Relaxed structures from a DFT study of HNEt2 adsorbed on bare TiN(100)

They can include metastable forms and reference structures, such as a clean host or a free molecule. Learned potentials proposed many of the starting structures, and made any amorphous part.

A slab (C4H11N53Ti52), relaxed in r2SCAN+rVV10 with the first 52 atoms held:
120
Lattice="10.77 0 0 0 10.77 0 0 0 27" pbc="T T F"
N 0 0 5
Ti 2.071 0.414 5
N 4.142 0.828 5
Ti 6.213 1.243 5
N 8.285 1.657 5
Ti 10.356 2.071 5
N 1.657 2.485 5
Ti 3.728 2.9 5
N 5.799 3.314 5
Ti 7.87 3.728 5
N 9.941 4.142 5
Ti 1.243 4.557 5
N 3.314 4.971 5
Ti 5.385 5.385 5
N 7.456 5.799 5
Ti 9.527 6.213 5
N 0.828 6.628 5
Ti 2.9 7.042 5
N 4.971 7.456 5
Ti 7.042 7.87 5
N 9.113 8.285 5
Ti 0.414 8.699 5
N 2.485 9.113 5
Ti 4.557 9.527 5
N 6.628 9.941 5
Ti 8.699 10.356 5
Ti 0 0 7.112
N 2.071 0.414 7.112
Ti 4.142 0.828 7.112
N 6.213 1.243 7.112
Ti 8.285 1.657 7.112
N 10.356 2.071 7.112
Ti 1.657 2.485 7.112
N 3.728 2.9 7.112
Ti 5.799 3.314 7.112
N 7.87 3.728 7.112
Ti 9.941 4.142 7.112
N 1.243 4.557 7.112
Ti 3.314 4.971 7.112
N 5.385 5.385 7.112
Ti 7.456 5.799 7.112
N 9.527 6.213 7.112
Ti 0.828 6.628 7.112
N 2.9 7.042 7.112
Ti 4.971 7.456 7.112
N 7.042 7.87 7.112
Ti 9.113 8.285 7.112
N 0.414 8.699 7.112
Ti 2.485 9.113 7.112
N 4.557 9.527 7.112
Ti 6.628 9.941 7.112
N 8.699 10.356 7.112
N 0 0 9.244
Ti 2.054 0.412 9.231
N 4.139 0.828 9.239
Ti 6.216 1.242 9.218
N 8.286 1.656 9.238
Ti 10.359 2.054 9.229
N 1.657 2.484 9.236
Ti 3.729 2.9 9.221
N 5.799 3.313 9.238
Ti 7.87 3.727 9.221
N 9.942 4.139 9.237
Ti 1.243 4.554 9.218
N 3.313 4.971 9.238
Ti 5.384 5.384 9.22
N 7.456 5.799 9.237
Ti 9.527 6.216 9.217
N 0.827 6.631 9.24
Ti 2.899 7.041 9.222
N 4.97 7.457 9.238
Ti 7.039 7.871 9.22
N 9.113 8.286 9.238
Ti 0.412 8.717 9.232
N 2.484 9.113 9.236
Ti 4.553 9.527 9.22
N 6.631 9.942 9.242
Ti 8.716 10.359 9.232
Ti 4.144 0.829 11.226
Ti 8.28 1.658 11.225
Ti 1.661 2.491 11.224
Ti 5.798 3.313 11.229
Ti 9.94 4.146 11.223
Ti 3.313 4.972 11.229
Ti 7.456 5.796 11.228
Ti 0.827 6.622 11.227
Ti 4.972 7.456 11.229
Ti 9.105 8.275 11.222
Ti 2.492 9.111 11.225
Ti 6.622 9.941 11.23
Ti 0.014 0.013 11.329
N 2.083 0.418 11.378
N 6.213 1.243 11.385
N 10.352 2.082 11.367
N 3.73 2.901 11.384
N 7.869 3.728 11.386
N 1.242 4.557 11.386
N 5.384 5.385 11.384
N 9.525 6.213 11.385
N 2.899 7.04 11.386
N 7.04 7.868 11.384
N 0.413 8.688 11.376
N 4.557 9.527 11.388
N 8.689 10.353 11.391
H 9.979 9.927 13.65
H 0.807 2.473 13.717
H 1.367 9.143 13.696
N 10.712 10.635 13.677
H 9.315 1.39 13.852
H 1.96 10.719 14.202
C 1.128 10.02 14.305
C 10.159 1.008 14.434
C 0.391 2.12 14.663
H 10.664 2.969 15.135
H 1.214 1.812 15.309
H 9.757 0.673 15.399
C 0.944 9.588 15.752
H 0.092 8.911 15.853
H 1.834 9.056 16.093
H 0.787 10.433 16.424

A slab (C4H11N53Ti52), relaxed in r2SCAN+rVV10 with the first 52 atoms held:
120
Lattice="10.77 0 0 0 10.77 0 0 0 27" pbc="T T F"
N 0 0 5
Ti 2.071 0.414 5
N 4.142 0.828 5
Ti 6.213 1.243 5
N 8.285 1.657 5
Ti 10.356 2.071 5
N 1.657 2.485 5
Ti 3.728 2.9 5
N 5.799 3.314 5
Ti 7.87 3.728 5
N 9.941 4.142 5
Ti 1.243 4.557 5
N 3.314 4.971 5
Ti 5.385 5.385 5
N 7.456 5.799 5
Ti 9.527 6.213 5
N 0.828 6.628 5
Ti 2.9 7.042 5
N 4.971 7.456 5
Ti 7.042 7.87 5
N 9.113 8.285 5
Ti 0.414 8.699 5
N 2.485 9.113 5
Ti 4.557 9.527 5
N 6.628 9.941 5
Ti 8.699 10.356 5
Ti 0 0 7.112
N 2.071 0.414 7.112
Ti 4.142 0.828 7.112
N 6.213 1.243 7.112
Ti 8.285 1.657 7.112
N 10.356 2.071 7.112
Ti 1.657 2.485 7.112
N 3.728 2.9 7.112
Ti 5.799 3.314 7.112
N 7.87 3.728 7.112
Ti 9.941 4.142 7.112
N 1.243 4.557 7.112
Ti 3.314 4.971 7.112
N 5.385 5.385 7.112
Ti 7.456 5.799 7.112
N 9.527 6.213 7.112
Ti 0.828 6.628 7.112
N 2.9 7.042 7.112
Ti 4.971 7.456 7.112
N 7.042 7.87 7.112
Ti 9.113 8.285 7.112
N 0.414 8.699 7.112
Ti 2.485 9.113 7.112
N 4.557 9.527 7.112
Ti 6.628 9.941 7.112
N 8.699 10.356 7.112
Ti 2.072 0.409 9.22
N 4.142 0.828 9.238
Ti 6.213 1.242 9.22
N 8.285 1.657 9.237
Ti 10.356 2.076 9.219
N 1.657 2.488 9.237
Ti 3.728 2.898 9.219
N 5.799 3.314 9.238
Ti 7.87 3.729 9.221
N 9.941 4.144 9.235
Ti 1.239 4.576 9.23
N 3.313 4.971 9.239
Ti 5.382 5.384 9.217
N 7.459 5.8 9.241
Ti 9.545 6.216 9.235
N 0.829 6.628 9.249
Ti 2.882 7.041 9.233
N 4.967 7.455 9.238
Ti 7.044 7.87 9.218
N 9.114 8.284 9.238
Ti 0.418 8.681 9.232
N 2.485 9.111 9.234
Ti 4.555 9.527 9.222
N 6.627 9.94 9.238
Ti 8.699 10.357 9.22
N 0.001 10.767 9.238
Ti -0.001 0.007 11.223
Ti 4.142 0.829 11.229
Ti 8.284 1.655 11.228
Ti 1.66 2.481 11.222
Ti 5.801 3.314 11.229
Ti 9.936 4.137 11.222
Ti 3.321 4.965 11.227
Ti 7.449 5.799 11.228
Ti 4.974 7.455 11.225
Ti 9.105 8.289 11.223
Ti 2.486 9.12 11.228
Ti 6.625 9.94 11.228
Ti 0.84 6.628 11.337
N 2.071 0.415 11.386
N 6.213 1.242 11.384
N 10.356 2.072 11.386
N 3.729 2.897 11.386
N 7.869 3.726 11.384
N 1.248 4.547 11.369
N 5.386 5.383 11.386
N 9.513 6.211 11.391
N 2.911 7.039 11.378
N 7.04 7.872 11.384
N 0.411 8.71 11.367
N 4.559 9.528 11.384
N 8.698 10.357 11.386
H 2.645 8.355 13.534
H 0.277 3.861 13.661
H 10.436 6.347 13.663
N 0.649 6.606 13.719
H 0.088 8.604 13.822
H 2.3 5.32 13.982
C 0.71 7.918 14.399
C 1.353 5.55 14.483
C 2.123 8.464 14.49
C 0.515 4.296 14.635
H 2.109 9.517 14.772
H 1.059 3.538 15.202
H 10.352 4.509 15.164
H 2.727 7.926 15.223
H 0.283 7.836 15.409
H 1.605 5.932 15.479

A slab (C4H11N53Ti52), relaxed in r2SCAN+rVV10 with the first 52 atoms held:
120
Lattice="10.77 0 0 0 10.77 0 0 0 27" pbc="T T F"
N 0 0 5
Ti 2.071 0.414 5
N 4.142 0.828 5
Ti 6.213 1.243 5
N 8.285 1.657 5
Ti 10.356 2.071 5
N 1.657 2.485 5
Ti 3.728 2.9 5
N 5.799 3.314 5
Ti 7.87 3.728 5
N 9.941 4.142 5
Ti 1.243 4.557 5
N 3.314 4.971 5
Ti 5.385 5.385 5
N 7.456 5.799 5
Ti 9.527 6.213 5
N 0.828 6.628 5
Ti 2.9 7.042 5
N 4.971 7.456 5
Ti 7.042 7.87 5
N 9.113 8.285 5
Ti 0.414 8.699 5
N 2.485 9.113 5
Ti 4.557 9.527 5
N 6.628 9.941 5
Ti 8.699 10.356 5
Ti 0 0 7.112
N 2.071 0.414 7.112
Ti 4.142 0.828 7.112
N 6.213 1.243 7.112
Ti 8.285 1.657 7.112
N 10.356 2.071 7.112
Ti 1.657 2.485 7.112
N 3.728 2.9 7.112
Ti 5.799 3.314 7.112
N 7.87 3.728 7.112
Ti 9.941 4.142 7.112
N 1.243 4.557 7.112
Ti 3.314 4.971 7.112
N 5.385 5.385 7.112
Ti 7.456 5.799 7.112
N 9.527 6.213 7.112
Ti 0.828 6.628 7.112
N 2.9 7.042 7.112
Ti 4.971 7.456 7.112
N 7.042 7.87 7.112
Ti 9.113 8.285 7.112
N 0.414 8.699 7.112
Ti 2.485 9.113 7.112
N 4.557 9.527 7.112
Ti 6.628 9.941 7.112
N 8.699 10.356 7.112
N 10.767 -0.001 9.239
Ti 2.076 0.414 9.22
N 4.144 0.828 9.233
Ti 6.216 1.226 9.231
N 8.285 1.656 9.239
Ti 10.358 2.071 9.22
N 1.657 2.484 9.238
Ti 3.728 2.898 9.222
N 5.8 3.31 9.238
Ti 7.871 3.726 9.217
N 9.941 4.142 9.238
Ti 1.242 4.556 9.22
N 3.314 4.97 9.238
Ti 5.385 5.387 9.217
N 7.455 5.803 9.24
Ti 9.526 6.214 9.222
N 0.828 6.629 9.238
Ti 2.897 7.043 9.219
N 4.97 7.457 9.239
Ti 7.04 7.888 9.231
N 9.111 8.285 9.234
Ti 0.41 8.699 9.22
N 2.488 9.114 9.24
Ti 4.574 9.532 9.234
N 6.628 9.941 9.246
Ti 8.68 10.353 9.231
Ti 0.003 0.001 11.226
Ti 4.141 0.833 11.226
Ti 8.29 1.663 11.226
Ti 1.655 2.484 11.228
Ti 5.799 3.319 11.224
Ti 9.94 4.144 11.229
Ti 3.314 4.968 11.228
Ti 7.455 5.794 11.226
Ti 0.83 6.628 11.228
Ti 4.964 7.446 11.223
Ti 9.12 8.285 11.224
Ti 2.48 9.112 11.227
Ti 6.631 9.944 11.332
N 2.071 0.415 11.386
N 6.211 1.253 11.371
N 10.358 2.073 11.384
N 3.728 2.901 11.385
N 7.871 3.729 11.387
N 1.242 4.556 11.384
N 5.383 5.384 11.385
N 9.527 6.212 11.386
N 2.897 7.039 11.384
N 7.04 7.859 11.376
N 0.414 8.699 11.387
N 4.546 9.52 11.383
N 8.71 10.361 11.378
H 4.257 0.308 13.613
H 8.125 8.4 13.587
N 6.63 9.842 13.701
H 6.69 1.161 13.821
H 5.853 9.193 13.815
C 7.833 9.205 14.27
H 8.632 9.949 14.26
C 6.279 0.331 14.403
C 4.781 0.49 14.557
H 4.525 1.492 14.901
H 4.378 10.536 15.271
H 6.747 0.356 15.393
H 6.867 7.828 15.626
C 7.631 8.608 15.655
H 8.558 8.152 16.006
H 7.328 9.354 16.392

A slab (C4H11N53Ti52), relaxed in r2SCAN+rVV10 with the first 52 atoms held:
120
Lattice="10.77 0 0 0 10.77 0 0 0 27" pbc="T T F"
N 0 0 5
Ti 2.071 0.414 5
N 4.142 0.828 5
Ti 6.213 1.243 5
N 8.285 1.657 5
Ti 10.356 2.071 5
N 1.657 2.485 5
Ti 3.728 2.9 5
N 5.799 3.314 5
Ti 7.87 3.728 5
N 9.941 4.142 5
Ti 1.243 4.557 5
N 3.314 4.971 5
Ti 5.385 5.385 5
N 7.456 5.799 5
Ti 9.527 6.213 5
N 0.828 6.628 5
Ti 2.9 7.042 5
N 4.971 7.456 5
Ti 7.042 7.87 5
N 9.113 8.285 5
Ti 0.414 8.699 5
N 2.485 9.113 5
Ti 4.557 9.527 5
N 6.628 9.941 5
Ti 8.699 10.356 5
Ti 0 0 7.112
N 2.071 0.414 7.112
Ti 4.142 0.828 7.112
N 6.213 1.243 7.112
Ti 8.285 1.657 7.112
N 10.356 2.071 7.112
Ti 1.657 2.485 7.112
N 3.728 2.9 7.112
Ti 5.799 3.314 7.112
N 7.87 3.728 7.112
Ti 9.941 4.142 7.112
N 1.243 4.557 7.112
Ti 3.314 4.971 7.112
N 5.385 5.385 7.112
Ti 7.456 5.799 7.112
N 9.527 6.213 7.112
Ti 0.828 6.628 7.112
N 2.9 7.042 7.112
Ti 4.971 7.456 7.112
N 7.042 7.87 7.112
Ti 9.113 8.285 7.112
N 0.414 8.699 7.112
Ti 2.485 9.113 7.112
N 4.557 9.527 7.112
Ti 6.628 9.941 7.112
N 8.699 10.356 7.112
Ti 2.074 0.414 9.218
N 4.144 0.828 9.238
Ti 6.216 1.239 9.224
N 8.287 1.653 9.239
Ti 10.357 2.07 9.217
N 1.657 2.486 9.237
Ti 3.729 2.9 9.22
N 5.8 3.313 9.239
Ti 7.87 3.73 9.216
N 9.941 4.146 9.236
Ti 1.243 4.558 9.22
N 3.314 4.972 9.237
Ti 5.383 5.386 9.219
N 7.455 5.801 9.239
Ti 9.523 6.231 9.23
N 0.826 6.629 9.235
Ti 2.896 7.043 9.219
N 4.974 7.457 9.238
Ti 7.059 7.877 9.233
N 9.112 8.284 9.25
Ti 0.395 8.696 9.232
N 2.483 9.113 9.24
Ti 4.566 9.528 9.224
N 6.63 9.941 9.231
Ti 8.698 10.338 9.237
N -0.001 10.768 9.239
Ti 0.008 0.008 11.222
Ti 4.141 0.828 11.228
Ti 8.288 1.667 11.225
Ti 1.657 2.488 11.228
Ti 5.8 3.312 11.229
Ti 9.944 4.14 11.222
Ti 3.315 4.971 11.228
Ti 7.45 5.79 11.226
Ti 0.833 6.627 11.223
Ti 4.966 7.453 11.223
Ti 2.49 9.115 11.227
Ti 6.63 9.947 11.234
Ti 9.097 8.27 11.338
N 2.074 0.417 11.384
N 6.214 1.246 11.385
N 10.359 2.073 11.383
N 3.729 2.9 11.384
N 7.871 3.728 11.388
N 1.243 4.557 11.385
N 5.382 5.382 11.384
N 9.529 6.204 11.369
N 2.899 7.042 11.387
N 7.031 7.86 11.375
N 0.422 8.705 11.381
N 4.554 9.527 11.385
N 8.702 10.37 11.381
H 6.335 9.372 13.431
H 0.341 7.708 13.731
N 9.166 8.444 13.725
H 9.495 9.407 13.656
H 9.443 5.76 13.799
H 7.545 10.545 14.04
C 7.009 9.619 14.26
H 7.43 7.517 14.442
C 10.241 7.672 14.393
C 7.952 8.469 14.568
C 9.848 6.237 14.694
H 10.727 5.676 15.013
H 6.356 9.806 15.114
H 10.528 8.175 15.328
H 9.107 6.174 15.492
H 8.257 8.533 15.622

A slab (C4H11N53Ti52), relaxed in rev-vdW-DF2 with the first 52 atoms held:
120
Lattice="10.7851 0 0 0 10.7851 0 0 0 27.0378" pbc="T T F"
N 0 0 5.007
Ti 2.074 0.415 5.007
N 4.148 0.829 5.007
Ti 6.222 1.245 5.007
N 8.297 1.659 5.007
Ti 10.37 2.074 5.007
N 1.659 2.489 5.007
Ti 3.733 2.904 5.007
N 5.807 3.319 5.007
Ti 7.881 3.733 5.007
N 9.955 4.148 5.007
Ti 1.245 4.563 5.007
N 3.319 4.978 5.007
Ti 5.393 5.393 5.007
N 7.466 5.807 5.007
Ti 9.54 6.222 5.007
N 0.829 6.637 5.007
Ti 2.904 7.052 5.007
N 4.978 7.466 5.007
Ti 7.052 7.881 5.007
N 9.126 8.297 5.007
Ti 0.415 8.711 5.007
N 2.489 9.126 5.007
Ti 4.563 9.54 5.007
N 6.637 9.955 5.007
Ti 8.711 10.37 5.007
Ti 0 0 7.122
N 2.074 0.415 7.122
Ti 4.148 0.829 7.122
N 6.222 1.245 7.122
Ti 8.297 1.659 7.122
N 10.37 2.074 7.122
Ti 1.659 2.489 7.122
N 3.733 2.904 7.122
Ti 5.807 3.319 7.122
N 7.881 3.733 7.122
Ti 9.955 4.148 7.122
N 1.245 4.563 7.122
Ti 3.319 4.978 7.122
N 5.393 5.393 7.122
Ti 7.466 5.807 7.122
N 9.54 6.222 7.122
Ti 0.829 6.637 7.122
N 2.904 7.052 7.122
Ti 4.978 7.466 7.122
N 7.052 7.881 7.122
Ti 9.126 8.297 7.122
N 0.415 8.711 7.122
Ti 2.489 9.126 7.122
N 4.563 9.54 7.122
Ti 6.637 9.955 7.122
N 8.711 10.37 7.122
Ti 2.056 0.413 9.243
Ti 6.224 1.244 9.227
Ti 10.374 2.056 9.24
N 1.659 2.488 9.247
Ti 3.733 2.904 9.231
Ti 7.881 3.733 9.23
Ti 1.245 4.559 9.227
Ti 5.392 5.391 9.229
Ti 9.54 6.225 9.226
Ti 2.903 7.05 9.23
Ti 7.05 7.882 9.229
Ti 0.412 8.729 9.24
N 2.488 9.126 9.25
Ti 4.56 9.541 9.228
Ti 8.729 10.374 9.243
N 0 0 9.257
N 4.145 0.829 9.252
N 8.298 1.658 9.251
N 5.807 3.317 9.252
N 9.956 4.145 9.25
N 3.318 4.977 9.252
N 7.467 5.807 9.251
N 0.828 6.64 9.252
N 4.977 7.467 9.251
N 9.126 8.298 9.252
N 6.64 9.956 9.255
Ti 4.15 0.83 11.241
Ti 8.289 1.661 11.239
Ti 1.66 2.497 11.24
Ti 5.805 3.318 11.244
Ti 9.954 4.153 11.237
Ti 3.318 4.979 11.244
Ti 7.466 5.804 11.243
Ti 0.828 6.632 11.239
Ti 4.979 7.466 11.244
Ti 9.118 8.287 11.239
Ti 2.498 9.121 11.239
Ti 6.631 9.955 11.245
Ti 0.018 0.007 11.345
N 2.087 0.416 11.396
N 6.221 1.245 11.398
N 10.369 2.086 11.382
N 3.735 2.905 11.399
N 7.88 3.733 11.4
N 1.244 4.564 11.399
N 5.392 5.392 11.398
N 9.539 6.222 11.399
N 2.903 7.05 11.4
N 7.05 7.879 11.398
N 0.415 8.7 11.386
N 4.564 9.539 11.4
N 8.7 10.367 11.408
H 1.577 2.002 13.693
H 9.783 10.215 13.696
N 10.69 10.701 13.717
H 9.769 1.783 13.826
H 0.927 8.895 13.76
H 1.877 10.288 14.295
C 10.477 1.199 14.433
C 0.889 9.808 14.372
C 0.976 1.993 14.618
H 0.745 3.033 14.887
H 10.005 1.027 15.418
H 1.621 1.575 15.405
C 0.575 9.442 15.821
H 10.362 8.981 15.902
H 1.311 8.711 16.186
H 0.605 10.31 16.494

A slab (C4H11N53Ti52), relaxed in vdW-DF2 with the first 52 atoms held:
120
Lattice="11.0371 0 0 0 11.0371 0 0 0 27.6696" pbc="T T F"
N 0 0 5.124
Ti 2.122 0.424 5.124
N 4.245 0.849 5.124
Ti 6.367 1.274 5.124
N 8.491 1.698 5.124
Ti 10.613 2.122 5.124
N 1.698 2.547 5.124
Ti 3.821 2.972 5.124
N 5.943 3.396 5.124
Ti 8.065 3.821 5.124
N 10.188 4.245 5.124
Ti 1.274 4.67 5.124
N 3.396 5.094 5.124
Ti 5.519 5.519 5.124
N 7.641 5.943 5.124
Ti 9.763 6.367 5.124
N 0.849 6.792 5.124
Ti 2.972 7.217 5.124
N 5.094 7.641 5.124
Ti 7.217 8.065 5.124
N 9.339 8.491 5.124
Ti 0.424 8.915 5.124
N 2.547 9.339 5.124
Ti 4.67 9.763 5.124
N 6.792 10.188 5.124
Ti 8.915 10.613 5.124
Ti 0 0 7.288
N 2.122 0.424 7.288
Ti 4.245 0.849 7.288
N 6.367 1.274 7.288
Ti 8.491 1.698 7.288
N 10.613 2.122 7.288
Ti 1.698 2.547 7.288
N 3.821 2.972 7.288
Ti 5.943 3.396 7.288
N 8.065 3.821 7.288
Ti 10.188 4.245 7.288
N 1.274 4.67 7.288
Ti 3.396 5.094 7.288
N 5.519 5.519 7.288
Ti 7.641 5.943 7.288
N 9.763 6.367 7.288
Ti 0.849 6.792 7.288
N 2.972 7.217 7.288
Ti 5.094 7.641 7.288
N 7.217 8.065 7.288
Ti 9.339 8.491 7.288
N 0.424 8.915 7.288
Ti 2.547 9.339 7.288
N 4.67 9.763 7.288
Ti 6.792 10.188 7.288
N 8.915 10.613 7.288
Ti 6.37 1.273 9.444
Ti 3.821 2.971 9.448
Ti 8.065 3.821 9.447
Ti 1.274 4.665 9.444
Ti 5.518 5.518 9.447
Ti 9.763 6.372 9.443
Ti 2.971 7.214 9.446
Ti 7.214 8.066 9.447
Ti 4.666 9.764 9.444
N 0 0 9.485
Ti 2.098 0.422 9.465
N 4.242 0.848 9.48
N 8.492 1.697 9.478
Ti 10.617 2.098 9.464
N 1.698 2.546 9.474
N 5.943 3.394 9.478
N 10.189 4.242 9.478
N 3.395 5.094 9.478
N 7.642 5.943 9.477
N 0.848 6.795 9.479
N 5.094 7.642 9.478
N 9.339 8.492 9.479
Ti 0.421 8.939 9.464
N 2.546 9.339 9.477
N 6.796 10.189 9.483
Ti 8.939 10.617 9.467
Ti 4.246 0.848 11.511
Ti 8.478 1.702 11.508
Ti 1.703 2.56 11.508
Ti 5.939 3.395 11.514
Ti 10.187 4.25 11.507
Ti 3.396 5.098 11.514
Ti 7.641 5.938 11.513
Ti 0.847 6.787 11.509
Ti 5.099 7.641 11.514
Ti 9.328 8.479 11.509
Ti 2.56 9.331 11.508
Ti 6.785 10.188 11.515
Ti 0.021 0.007 11.633
N 10.611 2.136 11.643
N 0.427 8.902 11.643
N 2.135 0.425 11.655
N 6.366 1.275 11.653
N 3.822 2.974 11.653
N 8.064 3.821 11.654
N 1.274 4.671 11.655
N 5.518 5.518 11.652
N 9.761 6.367 11.654
N 2.972 7.215 11.654
N 7.215 8.062 11.652
N 4.671 9.761 11.655
N 8.9 10.609 11.664
H 9.931 10.61 14.047
H 1.701 1.956 14.087
N 10.885 10.978 14.088
H 10.163 1.902 14.216
H 0.641 9.05 14.164
H 1.73 10.296 14.748
C 10.802 1.255 14.82
C 0.695 9.948 14.78
C 1.13 1.925 15.02
H 0.99 2.95 15.369
H 10.314 1.123 15.793
H 1.745 1.401 15.755
C 0.28 9.611 16.224
H 10.271 9.291 16.263
H 0.894 8.787 16.596
H 0.406 10.454 16.905
